Relaxed structures: MoPb on amorphous Al2O3

The learned potential PET-MAD made the oxide and the electrode by melting and quenching. DFT then relaxed the atoms toward forces of 0.1 eV/Å.

A periodic stack of oxide and electrode (Al58Mo27O87Pb26), relaxed in r2SCAN:
198
Lattice="10.5 0 0 0 10.5 0 0 0 28.7735" pbc="T T T"
O 8.774 2.092 0.184
O 0.738 6.35 0.235
Al 1.494 2.711 0.385
O 6.299 6.445 0.387
O 8.755 8.027 0.38
O 8.956 5.525 0.537
Al 8.297 9.829 0.478
O 4.219 9.853 0.559
O 3.196 2.17 0.717
Al 4.55 0.989 0.886
O 0.115 3.679 1.081
Al 5.017 5.462 1.087
O 1.641 9.096 1.073
Al 7.385 7.433 1.308
O 0.783 1.162 1.387
O 3.392 6.033 1.41
O 6.866 9.047 1.556
Al 10.394 5.34 1.652
Al 9.073 1.986 1.926
O 8.451 0.306 2.009
O 5.651 1.01 2.263
O 7.72 3.111 2.508
O 5.716 4.757 2.5
Al 1.907 9.191 2.775
Al 6.835 10.248 2.831
O 1.046 5.969 2.873
O 7.354 6.708 2.924
Al 2.74 6.213 3.008
Al 7.609 4.84 3.08
Al 0.886 0.992 3.17
Al 6.356 2.256 3.27
O 9.355 5.174 3.284
O 2.59 0.223 3.393
O 10.101 2.199 3.389
O 0.316 9.744 3.494
O 2.689 7.865 3.693
O 3.28 4.903 4.036
O 6.015 9.121 4.118
O 7.164 0.974 4.223
Al 5.113 4.677 4.171
O 5.051 2.887 4.265
Al 6.552 7.431 4.302
Al 0.064 5.866 4.364
O 6.986 4.493 4.733
O 5.202 6.388 4.79
O 1.313 1.67 5.043
Al 10.456 2.789 5.017
Al 0.024 9.208 5.143
Al 2.549 0.465 5.172
O 0.38 7.427 5.185
O 0.744 4.431 5.28
Al 2.38 7.92 5.52
Al 5.27 9.763 5.64
Al 2.532 4.626 5.654
O 7.553 7.505 5.732
O 4.199 0.706 5.76
O 1.681 9.536 5.822
Al 7.757 1.048 5.865
O 8.95 2.493 5.9
O 9.148 9.992 5.922
Al 4.831 2.394 5.956
O 4.12 8.484 6.093
Al 7.652 3.746 6.219
O 2.802 6.321 6.249
O 3.644 3.565 6.42
Al 4.555 6.785 6.428
O 6.524 2.373 6.52
O 6.713 10.169 6.598
Al 7.97 8.931 6.725
O 8.169 4.984 7.258
Al 7.403 6.512 7.352
O 5.691 6.406 7.602
O 8.17 7.927 8.104
Pb 10.368 8.33 9.35
Pb 0.537 1.025 9.38
Pb 1.208 4.237 9.755
Pb 5.169 4.621 10.192
Pb 2.794 6.882 10.236
Pb 5.776 1.606 10.261
Pb 8.998 5.654 10.482
Pb 8.814 2.176 11.079
Pb 7.527 9.248 11.174
Pb 2.685 2.018 11.415
Pb 4.277 9.627 11.367
Mo 5.434 6.947 11.888
Pb 0.336 7.975 12.361
Mo 7.191 4.293 12.469
Mo 2.973 4.983 12.572
Mo 4.911 3.158 12.878
Mo 7.969 6.934 12.985
Pb 0.461 0.57 13.121
Mo 6.795 0.968 13.085
Pb 0.171 4.234 13.092
Mo 3.379 7.323 13.268
Mo 5.921 8.841 13.885
Mo 5.516 5.665 13.984
Mo 8.784 2.17 14.134
Mo 8.45 9.224 14.145
Pb 4.22 0.749 14.521
Mo 8.181 4.883 14.78
Mo 10.02 6.7 14.847
Mo 6.44 2.844 14.987
Mo 2.096 5.579 14.977
Mo 3.919 3.732 15.286
Pb 1.59 8.863 15.402
Mo 7.214 7.491 15.663
Mo 4.144 6.741 15.935
Mo 7.437 0.267 15.975
Mo 9.812 0.835 16.017
Mo 0.153 4.019 16.097
Mo 5.951 5.023 16.524
Mo 9.425 8.656 16.802
Pb 2.036 1.944 16.935
Mo 8.527 3.025 16.876
Pb 4.913 9.286 16.871
Mo 8.755 5.942 17.172
Mo 0.92 6.566 17.194
Pb 5.54 1.952 17.896
Pb 3.242 4.687 18.045
Pb 0.949 9.809 18.584
Pb 7.173 8.346 18.685
Pb 8.544 0.728 18.843
Pb 0.093 4.21 19.043
Pb 7.203 4.478 19.012
Mo 9.887 7.237 18.975
Pb 3.072 7.597 19.128
O 2.107 5.991 21.151
O 9.747 7.238 21.305
Al 6.537 5.394 21.358
O 6.108 1.714 21.682
O 4.993 4.583 21.852
O 6.789 7.082 21.869
Al 3.468 5.489 22.122
Al 0.695 6.501 22.056
Al 8.435 7.897 22.348
O 7.484 4.288 22.371
O 7.858 9.526 22.372
Al 6.733 0.34 22.572
Al 5.859 3.088 22.744
O 4.046 6.995 22.935
O 0.053 5.002 22.965
Al 5.568 7.888 22.986
Al 9.003 4.27 23.124
O 5.266 9.667 23.104
O 1.223 7.428 23.468
O 2.69 4.92 23.602
O 4.364 1.904 23.902
O 7.055 1.426 23.978
O 8.944 7.26 24.02
Al 4.345 0.09 24.286
O 9.237 3.254 24.419
O 5.849 3.877 24.438
Al 1.155 4.586 24.396
Al 2.755 6.717 24.356
O 6.325 7.165 24.404
O 2.649 0.413 24.864
Al 2.96 2.191 25.046
Al 5.728 5.55 25.006
Al 0.041 7.325 24.957
Al 8.281 1.986 25.074
O 1.393 2.971 25.112
O 3.108 8.32 25.293
Al 5.608 2.2 25.375
O 1.228 6.021 25.434
Al 7.816 7.356 25.518
O 0.295 9.063 25.511
O 4.136 6.034 25.563
O 5.337 0.325 25.722
O 9.612 1.086 25.827
Al 1.957 9.569 25.762
O 7.887 9.164 25.93
O 7.103 2.26 26.34
O 4.05 2.708 26.321
O 6.947 5.85 26.295
Al 0.19 2.459 26.404
Al 9.458 9.894 26.387
O 9.401 7.06 26.521
Al 4.163 7.507 26.501
Al 6.375 9.804 26.736
O 9.956 3.856 27.038
O 5.536 8.341 26.987
O 2.065 9.812 27.483
O 1.08 1.698 27.724
Al 6.53 5.245 27.853
O 3.135 7.297 27.93
O 7.198 0.14 28.063
Al 7.136 2.034 28.116
Al 3.987 3.137 28.075
O 9.813 10.013 28.127
Al 9.693 6.828 28.242
O 7.365 3.859 28.304
O 2.371 4.123 28.282
O 4.859 4.702 28.275
O 5.409 2.035 28.513
Al 9.134 3.823 28.541
Al 2.365 5.84 28.61
Al 0.888 0.097 28.675
Al 2.98 8.912 28.699

A periodic stack of oxide and electrode (Al58Mo27O87Pb26), relaxed in r2SCAN:
198
Lattice="10.5 0 0 0 10.5 0 0 0 28.3087" pbc="T T T"
O 9.918 1.214 0.007
O 2.325 1.899 0.302
O 7.136 2.699 0.283
O 6.831 7.765 0.577
Al 8.258 1.421 0.827
Al 2.158 8.123 0.785
O 2.175 9.934 0.785
O 4.101 8.193 1.022
Al 0.302 10.103 0.997
O 5.106 3.852 1.112
Al 6.937 4.373 1.174
O 0.3 3.339 1.253
Al 1.408 4.824 1.314
O 2.225 6.526 1.57
Al 2.394 0.944 1.747
O 0.451 8.417 1.677
O 10.349 5.543 2.018
O 6.616 5.771 2.349
Al 7.157 7.433 2.325
O 8.628 0.827 2.387
O 0.804 0.647 2.476
Al 4.134 3.498 2.546
O 7.958 3.796 2.49
Al 9.695 3.958 2.482
O 2.622 4.398 2.712
Al 10.425 7.134 2.734
Al 4.444 8.411 2.734
O 3.658 1.733 2.815
O 6.15 8.675 3.128
Al 2.625 6.107 3.22
O 8.723 7.518 3.155
Al 9.923 1.131 3.496
O 4.084 6.942 3.676
O 3.59 9.643 3.68
O 10.028 2.897 3.87
O 5.143 3.942 3.935
Al 7.006 4.72 3.915
O 1.174 6.736 3.985
Al 4.141 0.763 4.22
O 8.903 5.281 4.582
O 5.873 0.638 4.687
Al 6.372 9.41 4.802
O 6.696 6.322 4.901
Al 8.405 7.007 4.934
O 9.78 0.311 5.043
O 7.404 3.353 5.13
Al 9.161 3.679 5.238
Al 5.035 6.784 5.252
O 7.835 8.766 5.439
Al 4.286 3.957 5.535
O 2.734 3.105 5.596
O 5.018 8.539 5.642
Al 3.324 9.17 5.569
O 3.342 0.441 5.811
Al 6.563 1.961 5.839
Al 1.02 6.832 5.786
O 9.907 7.591 5.802
Al 9.459 9.297 6.037
O 4.217 5.556 6.076
O 2.173 8.086 6.107
O 5.008 2.58 6.446
O 0.947 5.217 6.388
O 10.096 2.829 6.491
Al 1.28 3.553 6.586
Al 9.447 1.157 6.744
O 7.736 1.251 6.809
Al 3.379 1.849 6.933
O 9.918 10.155 7.467
O 1.925 2.408 7.802
Pb 2.838 5.723 9.246
Pb 4.54 8.415 9.401
Pb 4.36 1.088 9.706
Pb 9.725 4.322 9.702
Pb 1.586 9.584 9.773
Mo 1.988 2.972 9.851
Pb 6.934 2.764 10.552
Pb 5.915 5.903 10.887
Pb 10.247 7.224 11.014
Pb 6.985 9.684 10.986
Mo 4.021 3.692 11.137
Pb 9.99 1.121 11.349
Mo 1.431 4.621 11.658
Mo 2.252 1.528 11.863
Mo 3.153 7.054 11.948
Mo 4.072 9.786 12.205
Mo 5.048 1.873 12.718
Pb 9.452 4.018 13.026
Pb 1.214 9.318 13.024
Mo 7.773 1.413 13.089
Mo 4.034 4.985 13.306
Pb 8.218 7.331 13.434
Mo 5.345 7.284 13.48
Mo 2.13 3.263 13.746
Mo 1.465 6.362 13.694
Mo 6.058 9.873 13.691
Mo 6.476 3.843 13.822
Mo 0.362 1.456 14.295
Mo 3.289 0.529 14.506
Mo 3.3 8.057 14.636
Mo 5.93 1.183 15.332
Pb 8.837 10.087 15.336
Mo 8.448 2.5 15.437
Mo 4.348 3.132 15.355
Mo 8.027 5.093 15.42
Mo 4.955 5.911 15.68
Mo 0.081 4.045 15.81
Mo 2.582 5.276 15.783
Mo 1.358 10.21 15.823
Mo 1.981 2.51 16.254
Pb 10.457 7.101 16.266
Pb 6.088 8.698 16.38
Mo 6.403 3.708 16.719
Pb 3.746 0.366 17.574
Pb 3.311 7.454 17.73
Pb 7.227 1.069 18.008
Pb 10.457 1.537 18.015
Pb 4.055 3.707 18.335
Pb 8.735 4.117 18.252
Pb 1.288 4.957 18.52
Pb 6.359 6.153 18.464
Pb 0.681 9.026 18.556
Pb 9.39 6.836 19.892
O 4.659 2.088 21.176
Al 3.35 0.842 21.323
O 7.77 8.823 21.26
O 2.156 10.117 21.269
O 7.605 1.268 21.386
O 10.071 3.694 21.625
O 10.009 0.93 21.715
O 4.784 4.736 21.662
O 2.315 2.306 21.782
Al 8.985 2.372 21.883
Al 8.62 10.206 21.88
Al 5.951 1.221 21.988
O 4.781 10.319 22.015
Al 3.773 3.411 22.064
Al 0.775 10.339 22.241
Al 7.47 7.45 22.268
Al 1.101 3.469 22.385
O 5.618 7.474 22.389
O 10.114 9.071 22.596
O 2.331 4.7 22.708
O 7.351 5.597 22.699
Al 5.561 5.739 22.736
Al 4.746 8.877 22.992
O 6.151 1.747 23.634
O 8.437 2.866 23.561
O 8.253 10.42 23.633
O 4.011 3.21 23.929
Al 8.267 4.622 23.882
O 8.038 7.757 23.925
O 1.171 0.253 23.99
O 0.751 3.04 24.126
O 3.292 8.848 24.076
Al 3.275 4.787 24.182
Al 9.313 9 24.206
O 4.824 5.696 24.411
Al 7.775 1.401 24.51
O 5.667 9.219 24.489
O 9.681 5.217 24.784
Al 1.791 9.341 24.855
Al 0.5 1.541 24.996
Al 5.136 2.28 25.001
O 0.318 8.43 25.164
Al 7.001 8.372 25.214
Al 0.589 4.336 25.308
O 7.348 4.728 25.448
O 2.154 5.211 25.494
Al 4.235 9.699 25.497
O 4.075 0.987 25.574
O 9.384 1.133 25.586
O 8.361 9.199 25.946
O 6.65 1.412 25.955
Al 5.692 5.373 25.987
O 1.46 1.837 26.417
O 5.122 3.652 26.422
O 6.568 7.074 26.381
O 2.608 9.774 26.369
Al 8.836 4.925 26.518
O 10.216 3.812 26.806
Al 0.134 7.899 26.847
Al 9.079 0.024 26.988
O 5.271 9.289 26.974
Al 2.942 1.001 27.085
Al 2.657 5.826 27.134
O 9.377 6.676 27.062
O 4.391 6.295 27.188
Al 6.107 0.346 27.259
O 1.717 7.343 27.47
Al 7.773 6.926 27.692
O 10.244 9.365 27.725
Al 0.727 2.649 27.949
Al 5.185 7.781 27.941
O 4.753 1.235 28.007
Al 5.431 2.85 27.985
O 2.02 4.511 28.037
O 7.64 5.194 28.03
O 7.624 0.114 28.097

A periodic stack of oxide and electrode (Al58Mo27O87Pb26), relaxed in r2SCAN:
198
Lattice="10.5 0 0 0 10.5 0 0 0 28.5856" pbc="T T T"
O 8.618 8.344 0.163
O 0.886 0.666 0.331
O 6.378 0.001 0.374
O 8.539 1.874 0.54
O 6.038 7.366 0.541
Al 6.75 5.793 0.683
Al 9.693 7.075 0.809
Al 6.934 8.83 0.75
Al 10.071 1.396 1.205
Al 2.397 1.316 1.328
Al 3.657 5.93 1.266
O 5.225 4.933 1.366
Al 2.182 8.599 1.543
O 8.326 6.2 1.637
Al 7.375 0.863 1.765
O 0.68 7.519 1.803
O 3.414 2.648 2.035
O 6.276 2.111 2.245
O 3.476 7.522 2.235
O 2.378 5.11 2.303
O 2.506 10.235 2.275
O 0.879 2.034 2.385
Al 5.1 3.339 2.356
O 7.178 9.542 2.421
O 9.149 0.728 2.599
Al 1.218 6.241 3.043
Al 8.452 5.852 3.333
Al 2.656 3.525 3.406
O 10.198 5.454 3.527
Al 10.38 1.285 3.708
O 4.371 4.052 3.865
O 7.492 4.524 3.867
Al 2.523 0.134 4.003
Al 7.079 8.84 4.003
Al 3.805 7.665 4.06
O 8.291 7.457 4.167
O 1.902 7.268 4.318
O 5.662 7.812 4.278
O 2.882 1.803 4.458
O 0.806 10.483 4.538
O 9.896 2.592 4.715
O 1.644 4.295 4.716
O 3.552 9.383 4.679
Al 10.358 4.31 4.95
O 4.04 6.428 5.438
O 7.114 10.08 5.373
Al 4.566 4.719 5.46
O 5.611 2.255 5.612
Al 7.505 4.238 5.587
O 9.02 5.307 5.847
Al 8.806 7.096 5.843
Al 3.926 2.027 5.897
Al 5.689 7.054 5.963
Al 1.439 7.35 6.037
O 6.125 5.232 6.138
O 10.248 8.067 6.053
Al 6.884 1.277 6.22
Al 0.394 9.769 6.169
O 8.019 2.68 6.418
Al 9.759 2.22 6.522
O 3.525 3.691 6.516
Al 3.619 9.513 6.484
Al 1.884 4.331 6.553
O 7.337 7.636 6.644
O 1.946 8.941 6.703
O 10.002 0.556 6.847
O 0.371 3.52 6.812
O 3.624 0.667 6.906
O 5.052 8.562 6.891
O 1.58 5.959 6.989
Al 6.717 9.28 7.03
O 6.785 0.374 7.743
Pb 3.684 0.73 9.581
Pb 0.437 6.008 9.618
Pb 9.059 9.11 9.659
Pb 5.274 3.585 9.826
Mo 6.475 0.65 9.933
Pb 8.277 2.928 9.956
Pb 5.911 8.215 9.975
Pb 1.721 8.999 10.04
Pb 0.236 1.331 10.375
Pb 2.257 3.556 10.646
Pb 3.512 6.591 10.696
Pb 7.972 5.857 10.856
Mo 8.104 0.446 11.585
Pb 5.368 1.037 12.56
Pb 2.23 0.178 12.711
Pb 0.561 5.899 12.717
Pb 4.725 4.251 12.999
Pb 6.413 8.444 12.984
Pb 9.929 9.098 13.239
Pb 8.612 2.808 13.364
Mo 1.282 3.14 13.416
Pb 3.215 7.762 13.653
Pb 8.271 6.288 14.221
Mo 7.688 0.143 14.509
Mo 0.206 1.13 14.725
Mo 3.229 2.068 14.69
Mo 2.438 5.098 14.975
Mo 6.141 2.089 15.137
Mo 5.292 6.062 15.205
Mo 10.268 4.295 15.335
Mo 0.595 7.233 15.348
Mo 5.049 9.44 15.394
Mo 2.199 9.942 15.745
Mo 7.38 4.317 16.099
Mo 8.827 1.889 16.25
Mo 6.756 8.011 16.234
Mo 4.299 3.954 16.346
Mo 9.633 9.403 16.278
Mo 1.398 2.622 16.4
Mo 3.631 7.159 16.52
Mo 3.985 1.051 16.829
Mo 9.542 6.368 16.974
Mo 6.898 0.063 17.125
Mo 1.564 5.324 17.227
Mo 0.711 0.349 17.504
Mo 6.117 2.665 17.541
Pb 1.295 8.077 18.19
Pb 5.906 5.755 18.313
Pb 9.396 3.805 18.377
Pb 4.626 9.146 18.416
Mo 8.92 0.761 18.499
Pb 8.224 8.376 18.718
Pb 3.043 3.042 18.856
O 9.106 0.893 20.57
Al 8.556 9.733 21.205
O 10.25 9.117 21.578
Al 8.147 1.899 21.652
O 6.938 3.178 21.713
O 2.664 9.522 21.687
O 3.141 6.387 21.789
O 4.783 1.177 21.937
O 6.711 5.735 22.049
O 5.269 8.575 21.996
O 7.352 0.313 22.113
O 1.345 1.459 22.057
Al 1.112 10.095 22.138
O 9.552 5.845 22.184
Al 3.478 8.049 22.185
O 3.623 3.38 22.265
O 8.066 8.255 22.255
Al 3.106 1.597 22.37
Al 5.36 2.859 22.362
O 9.277 3.073 22.39
Al 8.094 4.711 22.398
Al 9.724 7.585 22.397
Al 6.537 7.378 22.461
Al 5.707 10.257 22.509
Al 2.87 4.978 22.749
Al 0.433 2.809 22.907
O 1.16 4.442 23.142
Al 10.291 5.52 23.94
O 0.24 7.292 23.875
O 0.947 9.861 23.877
O 3.222 7.896 23.964
O 3.108 1.162 24.109
O 5.533 2.738 24.135
O 8.377 5.111 24.21
O 6.162 7.314 24.235
O 5.506 10.302 24.24
O 3.786 5.219 24.311
O 0.481 2.192 24.556
Al 1.575 8.284 24.743
Al 4.465 6.84 24.838
Al 1.607 0.627 24.93
Al 4.683 1.301 25.004
Al 7.23 6.136 25.136
Al 4.846 4.038 25.176
O 0.122 4.981 25.692
O 5.815 5.335 25.778
Al 5.663 9.347 25.779
O 3.976 2.779 26.033
O 2.171 9.562 25.986
Al 0.35 3.124 26.095
O 1.869 7.022 26.116
O 8.448 6.729 26.316
O 4.538 7.971 26.268
O 7.218 9.152 26.425
O 4.899 0.303 26.5
O 1.431 1.385 26.586
O 10.198 9.335 26.839
O 9.284 3.323 26.924
Al 8.699 8.489 26.92
Al 9.188 5.208 27.01
Al 2.768 2.422 27.202
O 1.694 3.833 27.246
Al 1.461 5.655 27.199
Al 2.991 7.947 27.151
Al 1.141 10.111 27.425
O 6.264 2.461 27.617
Al 7.84 2.997 27.941
Al 5.33 1.079 28.009
O 7.716 4.795 28.141
O 10.395 5.99 28.141
O 2.919 6.31 28.262
O 2.265 8.959 28.427
O 3.526 1.435 28.46

A periodic stack of oxide and electrode (Al58Mo27O87Pb26), relaxed in r2SCAN:
198
Lattice="10.5 0 0 0 10.5 0 0 0 28.0994" pbc="T T T"
O 8.095 10.463 0.202
O 7.887 2.57 0.425
Al 4.741 4.741 0.483
Al 7.492 6.652 0.615
O 5.158 2.978 0.729
O 5.727 6.137 0.741
O 3.012 4.914 0.948
O 3.587 8.104 1.05
O 4.425 0.315 1.087
Al 1.946 7.218 1.215
O 0.494 6.007 1.272
Al 2.775 9.782 1.253
Al 0.599 1.715 1.35
O 6.844 8.148 1.618
Al 6.736 2.78 1.681
Al 8.353 0.282 1.871
O 1.427 3.126 1.867
Al 5.136 7.633 1.907
O 1.997 0.749 1.953
O 1.312 8.762 1.975
O 8.238 6.275 2.282
O 9.712 1.355 2.387
O 6.824 1.074 2.47
Al 1.985 4.723 2.481
O 9.068 9.338 2.571
Al 5.212 0.343 2.684
Al 9.914 5.884 2.693
O 6.548 4.047 2.815
O 2.416 6.463 2.842
Al 8.046 7.966 2.937
Al 2.574 2.106 3.091
O 5.033 9.147 3.078
O 3.152 3.788 3.526
O 5.046 6.601 3.45
Al 0.256 8.824 3.451
O 0.426 4.79 3.628
O 4.146 1.348 3.671
O 9.762 7.319 3.822
Al 6.285 5.357 3.908
Al 10.182 1.243 4.074
O 1.331 1.783 4.339
Al 3.168 6.952 4.357
O 7.318 8.001 4.593
Al 5.665 8.728 4.697
O 10.341 10.088 4.653
O 1.684 8.165 4.829
O 8.833 1.862 5.018
O 7.726 5.435 5.107
Al 3.748 4.158 5.156
O 5.871 10.447 5.205
Al 0.887 4.837 5.339
O 5.398 4.696 5.367
O 2.605 5.521 5.407
Al 8.781 6.922 5.432
O 4.162 8.108 5.444
Al 4.537 1.307 5.475
Al 7.281 1.001 5.714
O 6.119 2.304 5.848
O 3.045 0.3 6.045
O 3.398 2.682 6.02
Al 1.799 1.77 6.098
Al 6.934 3.947 6.069
O 10.399 6.068 6.05
Al 2.806 9.079 6.096
O 0.682 3.368 6.264
Al 0.708 7.589 6.378
O 9.588 8.309 6.416
Al 9.716 10.077 6.39
Al 9.633 2.503 6.593
O 0.244 1.022 6.838
O 8.174 0.146 6.871
O 8.277 3.452 7.071
O 1.864 8.379 7.371
Pb 8.805 5.758 8.845
Pb 5.463 0.036 9.175
Pb 3.342 6.519 9.265
Pb 2.472 3.403 9.492
Pb 6.039 4.501 9.889
Pb 6.486 7.617 9.855
Pb 9.136 9.489 9.992
Pb 7.684 1.822 10.62
Pb 0.478 6.989 10.708
Pb 10.28 3.795 10.786
Pb 1.059 0.731 11.151
Pb 4.449 2.019 11.335
Pb 3.485 8.925 11.259
Mo 8.196 5.49 11.906
Mo 6.357 9.626 12.009
Pb 3.547 5.18 12.207
Mo 8.599 7.902 12.504
Mo 5.992 6.962 12.725
Mo 8.813 0.025 12.808
Mo 6.262 4.022 12.916
Mo 0.597 8.812 13.011
Mo 1.556 3.155 13.113
Mo 8.917 2.896 13.285
Mo 0.071 5.551 13.439
Mo 3.148 0.538 13.467
Mo 6.419 1.133 13.508
Mo 4.68 9.15 14.078
Mo 0.342 0.88 14.162
Mo 4.269 2.855 14.224
Mo 8.163 5.718 14.391
Pb 2.462 7.171 14.499
Mo 7.255 8.731 14.618
Mo 5.355 5.561 14.706
Mo 9.913 8.571 15.029
Mo 2.089 4.414 15.094
Mo 8.341 0.657 15.268
Mo 7.08 3.047 15.274
Mo 10.097 3.215 15.396
Mo 2.343 9.76 15.624
Mo 5.199 0.731 15.655
Mo 2.357 1.898 15.711
Pb 10.228 5.977 16.526
Mo 0.374 0.512 16.607
Pb 5.209 8.526 16.941
Pb 7.169 5.371 17.101
Pb 4.62 3.341 17.23
Pb 3.307 6.213 17.497
Pb 8.331 9.347 17.523
Pb 8.368 2.248 17.832
Pb 1.177 3.264 18.05
Pb 1.004 8.454 17.989
Pb 3.387 0.439 18.192
Pb 7.168 7.227 19.504
O 9.243 5.885 20.479
O 10.486 0.401 21.043
Al 10.104 7.096 21.416
O 2.863 0.056 21.509
O 1.131 8.061 21.51
Al 8.905 4.571 21.575
Al 1.222 9.874 21.58
O 7.714 1.54 21.716
O 10.038 3.195 21.789
Al 9.415 1.437 21.857
O 7.202 4.259 21.865
O 4.835 2.696 21.998
Al 3.447 1.55 22.135
O 8.935 8.054 22.243
Al 6.58 2.654 22.314
O 0.704 5.737 22.324
O 2.461 3.044 22.416
O 6.169 7.097 22.392
Al 0.965 3.922 22.566
O 3.309 5.657 22.824
Al 2.02 6.993 22.761
O 3.481 8.091 22.947
Al 3.995 4.012 23
Al 7.443 8.249 23.09
O 8.874 5.36 23.241
Al 7.101 5.673 23.176
Al 4.662 6.787 23.361
O 1.338 10.002 23.401
O 5.544 4.931 23.641
Al 3.097 9.684 23.576
O 3.925 0.753 23.722
O 9.399 0.93 23.661
O 6.917 9.756 23.654
O 6.505 2.026 24.091
Al 7.694 0.665 24.206
Al 10.332 5.816 24.216
O 0.616 4.158 24.273
O 1.103 7.154 24.415
Al 0.281 0.288 24.525
O 7.405 7.088 24.47
O 4.122 3.355 24.71
Al 4.877 1.77 24.801
O 4.796 6.679 25.2
O 3.05 9.077 25.306
O 0.979 1.687 25.427
Al 5.017 4.852 25.444
Al 0.236 3.286 25.731
Al 1.48 8.234 25.845
O 9.684 5.721 25.858
Al 6.407 7.182 25.919
O 7.972 0.402 25.976
O 0.519 9.763 25.963
O 9.028 3.06 26.197
O 6.659 5.15 26.191
O 4.735 0.971 26.408
Al 8.329 4.705 26.529
O 5.704 8.954 26.523
Al 4.128 9.721 26.528
Al 1.381 0.718 26.903
O 4.085 4.535 26.933
Al 7.369 9.495 27.038
O 0.927 4.296 27.068
O 7.647 7.707 27.194
Al 8.642 1.542 27.324
O 1.287 7.238 27.359
Al 0.019 5.87 27.538
O 2.622 2.175 27.594
Al 2.523 3.944 27.615
O 2.625 10.071 27.567
O 10.479 1.302 27.866
Al 4.264 1.645 28.019
O 8.752 5.468 28.069
